Relaxed surfaces of RuTeS (P21/c)

Miller indices refer to the conventional cell with roughly a = 6.2 Å, b = 6.0 Å, c = 6.2 Å, beta = 104.4°. A slab's termination, or an adsorbate's site, needn't be the most stable one. Unless it was free, the lattice is the bulk crystal's, which may come from another functional.

A (100) slab (8 Ru, 8 S and 8 Te atoms), relaxed in r2SCAN+rVV10:
24
Lattice="6.0453 0 0 0 6.2466 0 0 0 24.6348" pbc="T T F"
Te 3.783 2.002 7.211
Te 5.285 5.125 7.211
Ru 6.045 2.859 8.249
Ru 3.023 5.982 8.249
S 0.811 0.621 8.394
S 2.211 3.744 8.394
S 3.862 0.19 10.187
S 5.206 3.313 10.187
Ru 5.941 1.133 10.662
Ru 3.127 4.256 10.662
Te 2.261 1.904 11.432
Te 0.762 5.027 11.432
Te 5.283 1.219 13.202
Te 3.785 4.343 13.202
Ru 2.918 1.99 13.973
Ru 0.105 5.114 13.973
S 0.839 2.934 14.447
S 2.183 6.057 14.447
S 3.834 2.502 16.241
S 5.234 5.626 16.241
Ru 3.022 0.265 16.385
Ru 0.001 3.388 16.385
Te 0.761 1.121 17.424
Te 2.262 4.245 17.424

A (001) slab (8 Ru, 8 S and 8 Te atoms), relaxed in r2SCAN+rVV10:
24
Lattice="6.0453 0 0 0 6.2379 0 0 0 24.7517" pbc="T T F"
Te 0.737 0.886 7.186
S 2.188 3.969 7.45
Ru 2.999 6.057 7.906
Ru 0.13 3.222 8.277
S 5.226 5.361 8.254
Te 3.779 2.272 8.482
S 0.813 2.861 10.329
Te 2.252 5.96 10.252
Ru 6.009 4.942 10.774
Ru 2.949 2.091 10.969
Te 5.284 1.183 11.519
S 3.802 4.245 11.467
Te 0.761 5.055 13.233
S 2.243 1.992 13.285
Ru 3.097 4.146 13.782
Ru 0.036 1.295 13.977
S 5.232 3.377 14.423
Te 3.793 0.278 14.5
Te 2.266 3.966 16.27
S 0.819 0.877 16.498
Ru 5.916 3.016 16.475
Ru 3.046 0.181 16.845
S 3.858 2.269 17.302
Te 5.308 5.352 17.565
